Relaxed structures from a DFT study of TiCp(NMe2)3 adsorbed on bare C54-TiSi2(001)

They can include metastable forms and reference structures, such as a clean host or a free molecule. Learned potentials proposed many of the starting structures, and made any amorphous part.

A slab (11 C, 23 H, 3 N, 64 Si and 33 Ti atoms), relaxed in r2SCAN+rVV10 with the first 48 atoms held:
134
Lattice="12.5473 0 0 -1.763 12.492 0 0 0 30" pbc="T T F"
Si 4.962 0.254 5
Ti 2.242 0.781 5
Si 12.07 1.307 5
Si 9.447 1.816 5
Ti 6.727 2.342 5
Si 4.008 2.869 5
Si 1.384 3.377 5
Ti 11.212 3.904 5
Si 8.493 4.43 5
Si 5.869 4.939 5
Ti 3.15 5.465 5
Si 0.43 5.992 5
Si 10.354 6.5 5
Ti 7.635 7.027 5
Si 4.915 7.553 5
Si 2.292 8.062 5
Ti -0.428 8.588 5
Si 9.4 9.115 5
Si 6.776 9.623 5
Ti 4.057 10.15 5
Si 1.337 10.676 5
Si -1.286 11.184 5
Ti 8.542 11.711 5
Si 5.822 12.238 5
Ti 0 0 7.127
Si 9.828 0.527 7.127
Si 7.204 1.035 7.127
Ti 4.485 1.562 7.127
Si 1.765 2.088 7.127
Si 11.689 2.596 7.127
Ti 8.97 3.123 7.127
Si 6.25 3.65 7.127
Si 3.627 4.158 7.127
Ti 0.907 4.684 7.127
Si 10.735 5.211 7.127
Si 8.112 5.719 7.127
Ti 5.392 6.246 7.127
Si 2.673 6.773 7.127
Si 0.049 7.281 7.127
Ti 9.877 7.808 7.127
Si 7.157 8.334 7.127
Si 4.534 8.842 7.127
Ti 1.815 9.369 7.127
Si -0.905 9.896 7.127
Si 9.019 10.404 7.127
Ti 6.299 10.931 7.127
Si 3.58 11.457 7.127
Si 0.956 11.965 7.127
Ti 6.273 0 9.246
Ti 2.696 3.127 9.247
Ti 11.662 6.247 9.24
Ti 8.085 9.371 9.244
Si 3.545 0.573 9.31
Si 0.904 1.073 9.255
Ti 10.759 1.558 9.347
Si 8.06 2.055 9.259
Si 5.43 2.543 9.29
Si -0.038 3.704 9.29
Si 9.88 4.191 9.26
Ti 7.181 4.685 9.347
Si 4.483 5.17 9.255
Si 1.846 5.675 9.306
Si 8.932 6.825 9.287
Si 6.301 7.311 9.26
Ti 3.607 7.806 9.341
Si 0.911 8.293 9.264
Si 10.817 8.801 9.306
Si 5.352 9.952 9.288
Si 2.71 10.455 9.26
Ti 0.026 10.93 9.344
Si 9.877 11.414 9.278
Si 7.251 11.915 9.289
Si 11.309 0.057 11.406
Ti 8.623 0.747 11.39
Ti 0.367 2.392 11.389
Si 10.232 3.079 11.395
Si 7.721 3.171 11.392
Ti 5.024 3.852 11.39
Ti 9.331 5.508 11.385
Si 6.648 6.203 11.402
Si 4.133 6.277 11.373
Ti 1.431 6.985 11.433
Si 11.226 7.422 11.446
Si 8.487 8.171 11.446
Ti 5.749 8.631 11.379
Si 3.072 9.323 11.35
Si 0.547 9.409 11.371
Ti 10.401 10.093 11.446
Ti 2.201 11.755 11.446
Si -0.473 12.473 11.367
Si 5.88 1.196 11.457
Si 3.105 1.963 11.471
Si 2.275 4.312 11.472
Si -0.476 5.051 11.456
Si 7.632 10.559 11.453
Si 4.975 11.321 11.463
H 2.345 7.055 13.444
H 3.699 0.07 13.469
H 9.994 9.476 13.514
H 2.586 10.864 13.717
H -1.342 10.838 13.755
H 0.575 7.285 13.855
C 1.597 7.276 14.25
H 3.929 8.581 14.247
C 10.626 10.045 14.243
C 2.14 11.742 14.201
H 1.698 0.673 14.35
H 10.284 7.48 14.486
H 1.695 6.41 14.924
N 1.927 8.527 14.879
H 9.876 10.53 14.889
N 0.925 11.393 14.891
H 2.911 12.184 14.853
N -1.058 9.134 14.951
C 3.341 8.593 15.181
C 1.944 0.092 15.252
C 10.753 7.952 15.361
H 3.59 9.515 15.71
Ti 0.625 9.677 15.732
H -0.759 12.326 15.742
H 11.417 7.214 15.81
H 3.681 7.74 15.788
H 2.515 0.754 15.921
H 9.955 8.188 16.082
H 2.407 8.162 17.781
C 1.596 8.872 17.82
C 1.72 10.276 17.816
H 2.641 10.839 17.778
H -0.196 7.558 17.86
C 0.221 8.553 17.852
C -0.51 9.765 17.883
H 10.962 9.857 17.901
C 0.415 10.827 17.863
H 0.177 11.878 17.877

A slab (11 C, 23 H, 3 N, 64 Si and 33 Ti atoms), relaxed in r2SCAN+rVV10 with the first 48 atoms held:
134
Lattice="12.5473 0 0 -1.763 12.492 0 0 0 30" pbc="T T F"
Si 4.962 0.254 5
Ti 2.242 0.781 5
Si 12.07 1.307 5
Si 9.447 1.816 5
Ti 6.727 2.342 5
Si 4.008 2.869 5
Si 1.384 3.377 5
Ti 11.212 3.904 5
Si 8.493 4.43 5
Si 5.869 4.939 5
Ti 3.15 5.465 5
Si 0.43 5.992 5
Si 10.354 6.5 5
Ti 7.635 7.027 5
Si 4.915 7.553 5
Si 2.292 8.062 5
Ti -0.428 8.588 5
Si 9.4 9.115 5
Si 6.776 9.623 5
Ti 4.057 10.15 5
Si 1.337 10.676 5
Si -1.286 11.184 5
Ti 8.542 11.711 5
Si 5.822 12.238 5
Ti 0 0 7.127
Si 9.828 0.527 7.127
Si 7.204 1.035 7.127
Ti 4.485 1.562 7.127
Si 1.765 2.088 7.127
Si 11.689 2.596 7.127
Ti 8.97 3.123 7.127
Si 6.25 3.65 7.127
Si 3.627 4.158 7.127
Ti 0.907 4.684 7.127
Si 10.735 5.211 7.127
Si 8.112 5.719 7.127
Ti 5.392 6.246 7.127
Si 2.673 6.773 7.127
Si 0.049 7.281 7.127
Ti 9.877 7.808 7.127
Si 7.157 8.334 7.127
Si 4.534 8.842 7.127
Ti 1.815 9.369 7.127
Si -0.905 9.896 7.127
Si 9.019 10.404 7.127
Ti 6.299 10.931 7.127
Si 3.58 11.457 7.127
Si 0.956 11.965 7.127
Ti 6.28 -0.001 9.248
Ti 2.71 3.126 9.236
Ti -0.877 6.242 9.24
Si 0.914 8.298 9.25
Ti 8.086 9.368 9.25
Si 9.899 11.414 9.241
Si 3.535 0.572 9.294
Si 0.892 1.118 9.301
Ti 10.745 1.562 9.346
Si 8.062 2.059 9.258
Si 5.43 2.541 9.28
Si 9.891 4.191 9.252
Si 4.487 5.185 9.26
Si 1.85 5.671 9.283
Si 8.933 6.825 9.287
Si 6.302 7.321 9.26
Ti 3.605 7.807 9.342
Si 10.82 8.785 9.287
Si 5.348 9.948 9.293
Si 2.725 10.44 9.273
Ti 0.018 10.943 9.346
Si 7.237 11.914 9.285
Si -0.014 3.656 9.36
Ti 7.181 4.683 9.354
Si 9.446 12.473 11.341
Ti 8.584 0.73 11.368
Si 3.16 1.901 11.402
Si 10.248 3.093 11.36
Si 7.719 3.162 11.405
Ti 5.046 3.866 11.362
Si 2.247 4.361 11.407
Si -0.459 5.088 11.45
Ti 9.345 5.513 11.381
Si 6.651 6.215 11.395
Si 4.134 6.292 11.407
Ti 1.442 6.988 11.383
Ti 5.757 8.637 11.394
Si 3.072 9.306 11.398
Si 0.545 9.402 11.359
Ti 10.416 10.099 11.373
Ti 2.177 11.756 11.42
Si -0.55 12.449 11.374
Si 5.844 1.192 11.455
Si 11.239 7.441 11.458
Si 8.516 8.178 11.466
Si 7.669 10.521 11.498
Si 4.909 11.314 11.476
Ti 0.442 2.408 11.701
H 1.472 11.071 13.43
H 10.685 1.866 13.775
H 4.151 0.069 13.919
H -0.788 10.865 13.886
H 4.409 2.125 13.955
H 11.752 0.487 14.057
N 0.188 2.377 14.051
H 11.413 4.043 14.06
H 2.779 4.223 14.097
H 0.572 4.465 14.203
C 11.56 1.521 14.345
C 1.683 11.796 14.252
C -0.179 3.738 14.503
N 0.445 12.349 14.738
C 3.893 2.461 14.844
C 3.034 3.574 14.921
C -0.533 11.276 14.878
H 2.19 11.174 15.006
H 11.285 1.544 15.406
Ti 1.699 1.606 15.363
H -1.447 11.624 15.354
H -0.123 10.447 15.472
H -0.307 3.797 15.592
C 3.943 1.855 16.123
C 2.555 3.663 16.247
H 4.499 0.967 16.383
H 1.855 4.396 16.622
N 0.742 1.05 16.956
C 3.123 2.606 16.992
H 12.057 2.756 17.146
H 0.2 11.855 17.277
C -0.066 1.952 17.747
C 1.266 0.004 17.813
H 2.937 2.393 18.034
H 11.64 1.413 18.206
H -1.312 11.871 18.206
H 0.512 2.41 18.567
H 1.795 0.426 18.683

The free adsorbate (11 C, 23 H, 3 N and 1 Ti atoms), relaxed in r2SCAN+rVV10:
38
pbc="F F F"
Ti 0.035 -0.028 0.341
C -0.038 1.083 2.485
C 1.225 0.45 2.38
C 1.014 -0.944 2.373
C -0.374 -1.176 2.455
C -1.025 0.08 2.53
H -0.209 2.148 2.503
H 2.176 0.956 2.303
H 1.775 -1.703 2.282
H -0.847 -2.146 2.456
H -2.091 0.242 2.583
C -2.053 -0.09 -1.709
N -1.68 -0.559 -0.383
C -2.762 -1.354 0.153
H -2.273 -0.937 -2.376
H -1.255 0.499 -2.155
H -2.964 0.526 -1.669
H -2.541 -1.72 1.152
H -2.963 -2.227 -0.487
H -3.698 -0.775 0.198
C -0.581 2.773 -0.263
N 0.298 1.662 -0.547
C 1.367 2.054 -1.434
H -1.432 2.455 0.342
H -0.982 3.201 -1.195
H -0.067 3.589 0.271
H 0.969 2.46 -2.377
H 1.999 1.2 -1.671
H 1.997 2.843 -0.993
C 2.719 -1.153 -0.354
N 1.303 -1.099 -0.634
C 0.966 -2.012 -1.706
H 3.003 -0.431 0.412
H 3.306 -0.924 -1.256
H 3.032 -2.154 -0.016
H 1.246 -3.046 -1.453
H -0.102 -1.99 -1.911
H 1.504 -1.753 -2.631

A slab (11 C, 23 H, 3 N, 64 Si and 33 Ti atoms), relaxed in rev-vdW-DF2 with the first 48 atoms held:
134
Lattice="12.6175 0 0 -1.7729 12.5619 0 0 0 30.168" pbc="T T F"
Si 4.99 0.255 5.028
Ti 2.255 0.785 5.028
Si 12.138 1.314 5.028
Si 9.5 1.826 5.028
Ti 6.765 2.355 5.028
Si 4.03 2.885 5.028
Si 1.392 3.396 5.028
Ti 11.275 3.926 5.028
Si 8.541 4.455 5.028
Si 5.902 4.967 5.028
Ti 3.168 5.496 5.028
Si 0.432 6.026 5.028
Si 10.412 6.536 5.028
Ti 7.678 7.066 5.028
Si 4.942 7.595 5.028
Si 2.305 8.107 5.028
Ti -0.43 8.636 5.028
Si 9.453 9.166 5.028
Si 6.814 9.677 5.028
Ti 4.08 10.207 5.028
Si 1.344 10.736 5.028
Si -1.293 11.247 5.028
Ti 8.59 11.777 5.028
Si 5.855 12.306 5.028
Ti 0 0 7.167
Si 9.883 0.53 7.167
Si 7.244 1.041 7.167
Ti 4.51 1.571 7.167
Si 1.775 2.1 7.167
Si 11.755 2.611 7.167
Ti 9.02 3.141 7.167
Si 6.285 3.67 7.167
Si 3.647 4.181 7.167
Ti 0.912 4.71 7.167
Si 10.795 5.24 7.167
Si 8.157 5.751 7.167
Ti 5.422 6.281 7.167
Si 2.688 6.811 7.167
Si 0.049 7.322 7.167
Ti 9.932 7.852 7.167
Si 7.197 8.381 7.167
Si 4.559 8.892 7.167
Ti 1.825 9.421 7.167
Si -0.91 9.951 7.167
Si 9.069 10.462 7.167
Ti 6.334 10.992 7.167
Si 3.6 11.521 7.167
Si 0.961 12.032 7.167
Ti 6.308 0 9.299
Si 0.905 1.072 9.307
Si 8.109 2.074 9.313
Si 5.453 2.562 9.34
Ti 2.711 3.144 9.299
Si -0.03 3.72 9.339
Si 9.932 4.206 9.313
Si 4.512 5.206 9.309
Ti 11.73 6.281 9.293
Si 8.99 6.858 9.335
Si 6.334 7.344 9.313
Si 0.92 8.345 9.316
Ti 8.131 9.424 9.297
Si 5.389 10.004 9.338
Si 2.723 10.504 9.314
Si 9.936 11.487 9.331
Si 7.285 11.985 9.339
Si 3.572 0.574 9.359
Ti 10.819 1.567 9.39
Ti 7.222 4.712 9.392
Si 1.851 5.71 9.354
Ti 3.628 7.848 9.383
Si 10.872 8.853 9.354
Ti 0.026 10.991 9.388
Ti 8.655 0.755 11.444
Ti 0.377 2.397 11.444
Ti 5.044 3.882 11.446
Ti 9.395 5.531 11.439
Si 4.147 6.334 11.441
Ti 5.797 8.674 11.434
Si 3.103 9.353 11.42
Si 0.548 9.48 11.438
Si -0.473 12.523 11.432
Si 11.358 0.079 11.472
Si 5.886 1.212 11.518
Si 3.139 1.967 11.536
Si 10.296 3.073 11.461
Si 7.754 3.209 11.459
Si 2.273 4.341 11.538
Si -0.457 5.067 11.517
Si 6.693 6.217 11.468
Ti 1.432 7.031 11.483
Si 11.273 7.476 11.504
Si 8.559 8.203 11.505
Ti 10.456 10.159 11.493
Si 7.668 10.633 11.515
Si 5.006 11.37 11.526
Ti 2.217 11.811 11.494
H 3.731 0.041 13.523
H 2.316 7.072 13.505
H 10.036 9.568 13.565
H -1.334 10.915 13.811
H 2.598 10.89 13.797
H 0.535 7.349 13.904
C 1.559 7.31 14.312
C 10.688 10.126 14.301
C 2.153 11.783 14.274
H 1.702 0.666 14.416
H 3.939 8.51 14.352
H 10.301 7.558 14.505
H 2.929 12.234 14.929
H 1.628 6.428 14.985
N 1.919 8.548 14.959
N -1.08 9.192 15.005
H 9.942 10.626 14.956
N 0.931 11.451 14.968
C 1.972 0.094 15.328
C 3.334 8.568 15.283
C 10.784 8.009 15.394
H 11.44 7.245 15.83
H 3.613 9.497 15.799
Ti 0.614 9.722 15.803
H 3.634 7.708 15.918
H -0.735 12.412 15.854
H 2.571 0.771 15.972
H 9.983 8.244 16.127
H -0.518 7.742 17.941
H 2.161 7.955 17.864
C 0.046 8.671 17.926
C 1.457 8.783 17.896
C -0.501 9.982 17.949
C 1.787 10.16 17.889
H 2.788 10.584 17.858
C 0.574 10.899 17.931
H 0.494 11.982 17.943
H 11.057 10.232 17.965

A slab (11 C, 23 H, 3 N, 64 Si and 33 Ti atoms), relaxed in vdW-DF2 with the first 48 atoms held:
134
Lattice="12.8861 0 0 -1.8106 12.8293 0 0 0 30.81" pbc="T T F"
Si 5.096 0.261 5.135
Ti 2.303 0.802 5.135
Si 12.396 1.342 5.135
Si 9.702 1.865 5.135
Ti 6.909 2.405 5.135
Si 4.116 2.946 5.135
Si 1.421 3.468 5.135
Ti 11.515 4.009 5.135
Si 8.722 4.55 5.135
Si 6.028 5.072 5.135
Ti 3.235 5.613 5.135
Si 0.442 6.154 5.135
Si 10.634 6.676 5.135
Ti 7.841 7.217 5.135
Si 5.048 7.757 5.135
Si 2.354 8.28 5.135
Ti -0.44 8.82 5.135
Si 9.654 9.361 5.135
Si 6.959 9.883 5.135
Ti 4.166 10.424 5.135
Si 1.373 10.964 5.135
Si -1.321 11.486 5.135
Ti 8.773 12.027 5.135
Si 5.979 12.568 5.135
Ti 0 0 7.319
Si 10.093 0.541 7.319
Si 7.399 1.063 7.319
Ti 4.606 1.604 7.319
Si 1.813 2.144 7.319
Si 12.005 2.666 7.319
Ti 9.212 3.207 7.319
Si 6.419 3.749 7.319
Si 3.725 4.27 7.319
Ti 0.931 4.811 7.319
Si 11.025 5.352 7.319
Si 8.331 5.873 7.319
Ti 5.538 6.415 7.319
Si 2.745 6.956 7.319
Si 0.05 7.478 7.319
Ti 10.144 8.019 7.319
Si 7.35 8.559 7.319
Si 4.656 9.081 7.319
Ti 1.864 9.622 7.319
Si -0.929 10.163 7.319
Si 9.262 10.685 7.319
Ti 6.469 11.226 7.319
Si 3.677 11.766 7.319
Si 0.982 12.288 7.319
Si 5.497 10.207 9.407
Ti 6.454 0.001 9.54
Si 3.795 0.473 9.481
Si 0.85 1.06 9.5
Si 8.225 2.236 9.485
Si 0.003 3.759 9.483
Si 10.123 4.252 9.476
Ti 11.972 6.42 9.537
Si 9.259 6.967 9.46
Si 6.351 7.612 9.459
Si 0.917 8.603 9.476
Si 2.834 10.591 9.517
Ti 0.015 11.237 9.504
Si 7.409 12.283 9.467
Ti 11.046 1.608 9.557
Si 5.542 2.597 9.557
Ti 2.784 3.166 9.631
Ti 7.323 4.865 9.561
Si 4.555 5.374 9.564
Si 1.966 5.804 9.562
Ti 3.705 7.958 9.558
Si 10.991 9.076 9.564
Ti 8.269 9.621 9.608
Si 10.15 11.778 9.574
Si 2.329 0.633 11.377
Ti 8.883 0.937 11.543
Si 7.747 7.214 11.451
Ti 0.399 2.42 11.64
Si -0.442 4.88 11.632
Ti 9.795 5.662 11.575
Ti 1.196 7.21 11.564
Ti 5.71 9.13 11.62
Si 0.4 9.759 11.598
Ti 2.588 11.901 11.637
Si 11.731 0.114 11.731
Si 10.423 3.162 11.67
Si 7.873 3.407 11.656
Ti 5.043 3.926 11.669
Si 5.247 6.558 11.741
Si 11.428 7.898 11.683
Si 2.907 9.255 11.701
Ti 10.48 10.362 11.734
Si 7.762 11.307 11.657
Si 6.11 1.465 11.846
Si 2.035 4.779 11.873
Si 5.17 12.139 12.183
Si 2.896 2.738 12.556
Si 8.224 9.257 12.667
H 1.568 7.414 13.906
H 2.17 12.215 13.935
H 10.888 10.315 14.013
H 2.895 10.736 14.64
H -0.875 11.571 14.601
H -0.007 7.746 14.694
C 1.04 7.522 14.885
H 3.63 8.205 14.943
C 11.256 10.859 14.917
C 2.506 11.72 14.882
H 2.465 0.729 15.275
H 10.379 11.398 15.306
H 3.324 12.351 15.26
H 1.12 6.532 15.363
H 10.322 8.437 15.388
N 1.671 8.572 15.676
N 1.389 11.639 15.814
C 3.094 8.268 15.902
N -1.099 9.893 15.876
C 2.727 0.158 16.178
C 10.734 8.943 16.273
H 3.229 7.304 16.418
H 3.571 9.048 16.499
Ti 0.713 9.995 16.649
H 3.5 0.729 16.714
H 1.838 0.103 16.807
H 9.897 9.453 16.776
H 11.128 8.18 16.942
H 2.181 8.031 18.675
H 2.999 10.598 18.742
H -0.496 8.006 18.835
C 0.126 8.887 18.829
C 1.546 8.899 18.756
C 1.978 10.25 18.789
C -0.321 10.236 18.925
C 0.82 11.078 18.898
H -1.349 10.56 18.994
H 0.818 12.154 18.959

A slab (11 C, 23 H, 3 N, 64 Si and 33 Ti atoms), relaxed in optB88-vdW with the first 48 atoms held:
134
Lattice="12.6778 0 0 -1.7814 12.6219 0 0 0 30.312" pbc="T T F"
Si 5.014 0.257 5.052
Ti 2.265 0.789 5.052
Si 12.195 1.321 5.052
Si 9.545 1.835 5.052
Ti 6.797 2.366 5.052
Si 4.05 2.899 5.052
Si 1.398 3.412 5.052
Ti 11.329 3.945 5.052
Si 8.581 4.476 5.052
Si 5.93 4.99 5.052
Ti 3.183 5.522 5.052
Si 0.434 6.054 5.052
Si 10.462 6.568 5.052
Ti 7.714 7.1 5.052
Si 4.966 7.632 5.052
Si 2.316 8.146 5.052
Ti -0.433 8.677 5.052
Si 9.498 9.21 5.052
Si 6.847 9.723 5.052
Ti 4.099 10.256 5.052
Si 1.351 10.787 5.052
Si -1.299 11.3 5.052
Ti 8.631 11.833 5.052
Si 5.883 12.365 5.052
Ti 0 0 7.201
Si 9.93 0.532 7.201
Si 7.279 1.046 7.201
Ti 4.532 1.578 7.201
Si 1.783 2.11 7.201
Si 11.811 2.623 7.201
Ti 9.063 3.156 7.201
Si 6.315 3.688 7.201
Si 3.665 4.201 7.201
Ti 0.916 4.733 7.201
Si 10.847 5.265 7.201
Si 8.196 5.779 7.201
Ti 5.448 6.311 7.201
Si 2.701 6.843 7.201
Si 0.049 7.357 7.201
Ti 9.98 7.889 7.201
Si 7.231 8.421 7.201
Si 4.581 8.934 7.201
Ti 1.834 9.466 7.201
Si -0.914 9.999 7.201
Si 9.113 10.512 7.201
Ti 6.364 11.045 7.201
Si 3.617 11.576 7.201
Si 0.966 12.089 7.201
Si 0.905 1.077 9.347
Ti 2.724 3.16 9.334
Ti 11.785 6.311 9.327
Ti 8.171 9.47 9.331
Ti 4.557 12.62 9.333
Si 3.591 0.585 9.403
Ti 10.871 1.575 9.443
Si 8.152 2.083 9.352
Si 5.479 2.564 9.382
Si -0.032 3.748 9.378
Si 9.974 4.23 9.353
Ti 7.256 4.734 9.442
Si 4.538 5.229 9.351
Si 1.86 5.729 9.391
Si 9.03 6.901 9.377
Si 6.358 7.38 9.353
Ti 3.644 7.885 9.436
Si 0.927 8.387 9.356
Si 10.923 8.886 9.397
Si 5.414 10.061 9.377
Si 2.732 10.557 9.355
Ti 0.026 11.043 9.437
Si 9.987 11.538 9.372
Si 7.323 12.032 9.378
Si 11.441 0.054 11.522
Ti 8.722 0.755 11.471
Ti 0.361 2.415 11.472
Si 10.327 3.119 11.515
Si 7.793 3.193 11.511
Ti 5.076 3.888 11.479
Ti 9.424 5.567 11.471
Si 4.181 6.336 11.497
Si 6.719 6.277 11.521
Ti 1.451 7.059 11.509
Ti 5.799 8.718 11.464
Si 3.096 9.419 11.469
Si 0.549 9.501 11.488
Ti 10.51 10.199 11.526
Ti 2.224 11.875 11.524
Si -0.466 12.614 11.485
Si 5.941 1.182 11.589
Si 3.127 2.021 11.613
Si 2.278 4.358 11.593
Si -0.47 5.111 11.579
Si 11.341 7.474 11.572
Si 8.577 8.279 11.574
Si 7.692 10.655 11.579
Si 5.039 11.451 11.591
H 2.284 7.148 13.575
H 10.129 9.62 13.626
H 1.969 12.618 13.599
H 2.611 10.93 13.912
H -1.326 10.968 13.906
H 0.529 7.365 14.051
C 1.563 7.355 14.416
H 3.921 8.631 14.411
C 10.75 10.18 14.379
C 2.168 11.826 14.369
H 1.798 0.704 14.534
H 10.401 7.579 14.607
H 9.987 10.67 15.015
H 2.938 12.294 15.013
H 1.691 6.479 15.081
N 1.911 8.604 15.053
N -1.089 9.25 15.106
N 0.945 11.505 15.072
C 2.011 0.101 15.435
C 3.334 8.655 15.351
C 10.824 8.073 15.5
H 3.598 9.579 15.88
Ti 0.606 9.775 15.903
H -0.73 12.49 15.91
H 11.46 7.342 16.009
H 3.666 7.795 15.963
H 2.597 0.739 16.125
H 9.981 8.329 16.17
H -0.111 7.58 18.012
H 2.457 8.351 17.981
C 0.241 8.605 18.019
C 1.599 9.012 18.008
C 1.634 10.426 18.018
H 2.523 11.047 17.998
C -0.567 9.771 18.053
H 11.027 9.797 18.063
C 0.292 10.894 18.052
H -0.016 11.931 18.079

The free adsorbate (11 C, 23 H, 3 N and 1 Ti atoms), relaxed in optB88-vdW:
38
pbc="F F F"
Ti 0.269 0.2 0.075
C 2.417 0.353 1.188
C 1.592 1.373 1.732
C 1.334 2.318 0.71
C 1.982 1.876 -0.467
C 2.658 0.662 -0.17
H 2.784 -0.516 1.721
H 1.219 1.407 2.749
H 0.724 3.207 0.799
H 1.963 2.387 -1.422
H 3.236 0.066 -0.866
C -0.509 -1.752 -2.008
N 0.282 -0.558 -1.719
C 0.995 -0.163 -2.923
H -1.228 -1.559 -2.826
H -1.069 -2.072 -1.126
H 0.135 -2.587 -2.342
H 1.608 0.724 -2.759
H 0.289 0.063 -3.743
H 1.652 -0.976 -3.285
C 0.759 -2.482 1.204
N -0.175 -1.372 1.12
C -1.312 -1.574 1.996
H 1.579 -2.361 0.486
H 0.254 -3.437 0.973
H 1.198 -2.584 2.216
H -1.83 -2.523 1.762
H -2.028 -0.755 1.888
H -1.006 -1.634 3.059
C -1.835 2.01 1.274
N -1.423 1.137 0.189
C -2.447 1.096 -0.844
H -1.109 2.003 2.093
H -2.807 1.688 1.69
H -1.964 3.056 0.934
H -2.649 2.106 -1.247
H -2.139 0.454 -1.671
H -3.403 0.714 -0.44

A slab (64 Si and 32 Ti atoms), relaxed in vdW-DF2 with the first 48 atoms held:
96
Lattice="12.8861 0 0 -1.8106 12.8293 0 0 0 30.81" pbc="T T F"
Si 5.096 0.261 5.135
Ti 2.303 0.802 5.135
Si 12.396 1.342 5.135
Si 9.702 1.865 5.135
Ti 6.909 2.405 5.135
Si 4.116 2.946 5.135
Si 1.421 3.468 5.135
Ti 11.515 4.009 5.135
Si 8.722 4.55 5.135
Si 6.028 5.072 5.135
Ti 3.235 5.613 5.135
Si 0.442 6.154 5.135
Si 10.634 6.676 5.135
Ti 7.841 7.217 5.135
Si 5.048 7.757 5.135
Si 2.354 8.28 5.135
Ti -0.44 8.82 5.135
Si 9.654 9.361 5.135
Si 6.959 9.883 5.135
Ti 4.166 10.424 5.135
Si 1.373 10.964 5.135
Si -1.321 11.486 5.135
Ti 8.773 12.027 5.135
Si 5.979 12.568 5.135
Ti 0 0 7.319
Si 10.093 0.541 7.319
Si 7.399 1.063 7.319
Ti 4.606 1.604 7.319
Si 1.813 2.144 7.319
Si 12.005 2.666 7.319
Ti 9.212 3.207 7.319
Si 6.419 3.749 7.319
Si 3.725 4.27 7.319
Ti 0.931 4.811 7.319
Si 11.025 5.352 7.319
Si 8.331 5.873 7.319
Ti 5.538 6.415 7.319
Si 2.745 6.956 7.319
Si 0.05 7.478 7.319
Ti 10.144 8.019 7.319
Si 7.35 8.559 7.319
Si 4.656 9.081 7.319
Ti 1.864 9.622 7.319
Si -0.929 10.163 7.319
Si 9.262 10.685 7.319
Ti 6.469 11.226 7.319
Si 3.677 11.766 7.319
Si 0.982 12.288 7.319
Si 5.496 10.206 9.409
Ti 6.45 0.003 9.547
Si 3.786 0.479 9.478
Si 0.858 1.061 9.5
Si 8.226 2.238 9.488
Si 0.004 3.752 9.48
Si 10.12 4.253 9.476
Ti 11.973 6.416 9.536
Si 9.258 6.967 9.462
Si 6.352 7.613 9.464
Si 0.916 8.608 9.471
Si 2.832 10.586 9.511
Ti 0.013 11.236 9.504
Si 7.399 12.285 9.472
Ti 11.047 1.607 9.559
Si 5.541 2.597 9.555
Ti 2.783 3.167 9.634
Ti 7.32 4.868 9.56
Si 4.554 5.382 9.562
Si 1.967 5.797 9.562
Ti 3.702 7.962 9.565
Si 10.992 9.069 9.557
Ti 8.27 9.622 9.608
Si 10.152 11.79 9.569
Si 2.331 0.625 11.389
Ti 8.871 0.936 11.549
Ti 1.185 7.205 11.537
Si 7.759 7.233 11.458
Ti 0.403 2.417 11.64
Si -0.449 4.867 11.627
Ti 9.794 5.661 11.578
Ti 5.706 9.134 11.623
Si 0.382 9.753 11.611
Ti 2.595 11.899 11.609
Si 11.724 0.098 11.741
Si 10.419 3.159 11.667
Si 7.873 3.415 11.656
Ti 5.045 3.938 11.661
Si 5.265 6.564 11.741
Si 11.429 7.897 11.689
Si 2.878 9.247 11.739
Ti 10.471 10.359 11.705
Si 7.774 11.313 11.658
Si 6.1 1.49 11.854
Si 2.013 4.789 11.912
Si 5.134 12.168 12.224
Si 2.906 2.743 12.531
Si 8.231 9.274 12.685
